Relaxed point defects in SrCaMgP2 (Cmc21)

Each is one defect in a periodic cell, named by the atoms that it adds and removes. Nearby atoms may have rearranged, and its site needn't be the most stable one. Unless it was free, the lattice is the bulk crystal's, which may come from another functional.

One interstitial N atom (Ca10Mg10NP20Sr10, charge +1, atomic moments summing to 1 μB), loosely relaxed in HSE06:
51
Lattice="8.5269 0 -6.9672 2.1317 -8.2881 6.9672 -2.1317 -8.2881 -6.9672" pbc="T T T"
Ca 6.414 -7.716 -11.68
Sr 6.4 -11.576 -10.421
P 4.276 -9.217 -10.239
P 6.419 -5.477 -9.94
Mg 4.271 -6.681 -9.302
Ca 2.133 -8.759 -8.218
Ca 6.418 -8.779 -8.229
Sr 4.263 -13.204 -6.961
Sr 8.519 -13.208 -6.959
Sr 1.96 -5.119 -6.878
Sr 6.573 -5.128 -6.892
P -0.031 -7.356 -6.779
P 8.579 -7.353 -6.79
P 4.278 -7.32 -6.755
P 2.118 -11.047 -6.523
P 6.415 -11.046 -6.512
P 8.447 -2.772 -6.525
Mg -0.037 -9.859 -5.859
Mg 4.271 -9.856 -5.861
Mg 8.566 -9.854 -5.845
Mg 6.413 -1.429 -5.81
Ca 2.143 -7.832 -4.733
Ca 6.401 -7.82 -4.726
Sr 2.153 -11.61 -3.457
Sr 6.405 -11.611 -3.478
Sr 0 -3.288 -3.412
Sr 4.271 -3.253 -3.423
P 0.008 -9.225 -3.299
P 4.283 -9.238 -3.273
P 8.517 -9.209 -3.277
P 2.148 -5.455 -3.109
P 6.396 -5.469 -3.076
P 4.271 -13.779 -2.986
Mg 2.124 -14.991 -2.391
Mg 0.041 -6.705 -2.406
Mg 4.252 -6.672 -2.421
Mg 8.541 -6.656 -2.396
Ca 2.161 -8.797 -1.259
Ca 6.396 -8.66 -1.244
Sr 2.145 -4.923 -0.012
P 6.392 -11.388 0.077
P 4.245 -7.259 0.166
P 8.552 -7.257 0.182
P 2.21 -11.058 0.477
N 6.399 -10 0.942
Mg 4.257 -9.715 1.159
Ca 6.406 -7.773 2.213
Ca 2.121 -7.721 2.232
P 4.252 -9.215 3.691
P 2.145 -5.455 3.933
Ca 2.107 -8.761 5.706

One interstitial N atom (Ca10Mg10NP20Sr10, atomic moments summing to 0.5 μB), loosely relaxed in HSE06:
51
Lattice="8.5269 0 -6.9672 2.1317 -8.2881 6.9672 -2.1317 -8.2881 -6.9672" pbc="T T T"
Ca 6.414 -7.729 -11.689
Sr 6.399 -11.589 -10.417
P 4.301 -9.232 -10.242
P 6.411 -5.478 -9.957
Mg 4.265 -6.708 -9.325
Ca 2.138 -8.848 -8.235
Ca 6.417 -8.797 -8.213
Sr 4.255 -13.201 -6.95
Sr 8.531 -13.215 -6.929
Sr 2.019 -5.105 -6.903
Sr 6.515 -5.109 -6.891
P -0.008 -7.363 -6.781
P 4.274 -7.359 -6.775
P 8.571 -7.339 -6.793
P 6.422 -11.052 -6.472
P 8.45 -2.769 -6.518
P 2.121 -11.052 -6.444
Mg -0.033 -9.86 -5.846
Mg 4.28 -9.861 -5.83
Mg 8.57 -9.849 -5.837
Mg 6.388 -1.436 -5.829
Ca 2.142 -7.827 -4.741
Ca 6.403 -7.816 -4.71
Sr 4.271 -3.248 -3.733
Sr 2.153 -11.609 -3.414
Sr 6.398 -11.589 -3.391
Sr 0.006 -3.286 -3.42
P -0.001 -9.227 -3.291
P 4.271 -9.209 -3.27
P 8.533 -9.197 -3.284
P 2.14 -5.458 -3.115
P 6.398 -5.449 -3.087
P 4.275 -13.789 -3.008
Mg 2.139 -14.998 -2.383
Mg 0.026 -6.699 -2.406
Mg 4.268 -6.654 -2.415
Mg 8.518 -6.666 -2.382
Ca 2.157 -8.772 -1.262
Ca 6.388 -8.759 -1.162
Sr 2.155 -4.898 -0.041
P 6.402 -11.358 0.083
P 4.223 -7.236 0.16
P 8.564 -7.245 0.183
P 2.213 -11.054 0.464
N 6.391 -9.915 0.984
Mg 4.271 -9.71 1.143
Ca 6.403 -7.816 2.195
Ca 2.122 -7.695 2.232
P 4.229 -9.216 3.694
P 2.144 -5.459 3.966
Ca 2.109 -8.75 5.71

One interstitial N atom (Ca10Mg10NP20Sr10, charge -1), relaxed in HSE06:
51
Lattice="8.5269 0 -6.9672 2.1317 -8.2881 6.9672 -2.1317 -8.2881 -6.9672" pbc="T T T"
Ca 6.392 -7.881 -11.72
P 4.191 -9.227 -10.192
P 6.394 -5.521 -9.99
Mg 4.267 -6.732 -9.315
Ca 6.396 -8.872 -8.205
Ca 2.101 -8.767 -8.182
Sr 4.273 -13.182 -6.999
Sr 8.521 -13.23 -6.888
Sr 6.315 -5.056 -6.92
Sr 2.127 -4.957 -6.856
P 8.538 -7.375 -6.759
P 0.035 -7.273 -6.755
P 4.262 -7.372 -6.74
P 2.1 -11.054 -6.485
P 6.397 -11.068 -6.402
Mg -0.111 -9.861 -5.874
N 8.448 -1.573 -5.919
Mg 4.251 -9.872 -5.812
Mg 8.545 -9.869 -5.79
Mg 6.408 -1.459 -5.806
Ca 2.104 -7.83 -4.717
Ca 6.407 -7.818 -4.724
Sr 8.519 -3.266 -3.781
Sr 2.121 -11.607 -3.449
Sr 6.404 -11.616 -3.375
Sr 4.257 -3.286 -3.412
P 4.265 -9.241 -3.256
Sr 0.004 -3.298 -3.288
P 0.028 -9.276 -3.246
P 8.52 -9.208 -3.238
P 6.39 -5.464 -3.092
P 4.268 -13.756 -2.953
P 2.137 -5.514 -3.035
Mg -0.011 -6.737 -2.359
Mg 4.272 -6.713 -2.399
Mg 8.52 -6.653 -2.365
Mg 2.112 -14.967 -2.323
Ca 2.142 -8.817 -1.216
Ca 6.408 -8.764 -1.223
Sr 2.229 -5.069 0.042
P 0.073 -3.104 0.143
P 4.291 -7.339 0.197
P 8.443 -7.219 0.194
P 2.151 -11.068 0.544
P 6.441 -11.057 0.483
Mg 4.291 -9.851 1.165
Ca 2.133 -7.797 2.291
Ca 6.379 -7.704 2.266
P 4.259 -9.192 3.706
P 2.127 -5.457 3.941
Ca 2.098 -8.785 5.87

One interstitial N atom (Ca10Mg10NP20Sr10, charge -3), relaxed in HSE06:
51
Lattice="8.5269 0 -6.9672 2.1317 -8.2881 6.9672 -2.1317 -8.2881 -6.9672" pbc="T T T"
Ca 6.362 -7.891 -11.714
P 4.28 -9.216 -10.234
P 6.397 -5.441 -10.218
Mg 4.293 -6.696 -9.392
Ca 2.167 -8.922 -8.247
Ca 6.385 -8.917 -8.213
Sr 6.384 -4.87 -7.099
P 0.063 -7.316 -6.791
P 4.266 -7.317 -6.814
P 8.502 -7.3 -6.805
Sr 8.507 -13.236 -6.722
Sr 4.286 -13.247 -6.558
P 6.391 -11.068 -6.352
P 2.188 -11.032 -6.349
Mg 0.019 -9.855 -5.889
Mg 6.41 -2.049 -5.833
Mg 4.332 -9.774 -5.741
Mg 8.464 -9.784 -5.748
N 6.398 -3.944 -5.017
Ca 2.131 -7.785 -4.749
Ca 6.396 -7.32 -4.672
Sr 4.527 -3.558 -3.748
Sr 8.268 -3.584 -3.729
Sr 2.08 -11.556 -3.352
P -0.026 -9.221 -3.302
P 4.222 -9.128 -3.256
P 8.523 -9.103 -3.264
Sr 0.058 -3.216 -3.318
Sr 6.384 -11.439 -3.218
P 4.284 -13.749 -3.108
P 2.109 -5.494 -3.067
P 0.031 -13.775 -2.918
Mg 2.194 -14.996 -2.396
Mg -0.06 -6.686 -2.432
P 6.374 -5.692 -2.406
Mg 4.163 -6.705 -2.242
Mg 8.592 -6.658 -2.159
Ca 2.062 -8.754 -1.217
Ca 6.394 -8.537 -1.233
Sr 4.24 -13.235 -0.007
Sr 2.19 -4.905 -0.048
P 6.194 -10.967 0.06
P 0.204 -2.735 0.073
P 8.595 -7.367 0.313
P 4.161 -7.301 0.294
P 2.059 -11.046 0.493
Mg 4.216 -9.83 1.056
Ca 6.465 -7.911 2.233
Ca 2.106 -7.709 2.272
P 4.291 -9.198 3.628
Ca 2.168 -8.666 5.713
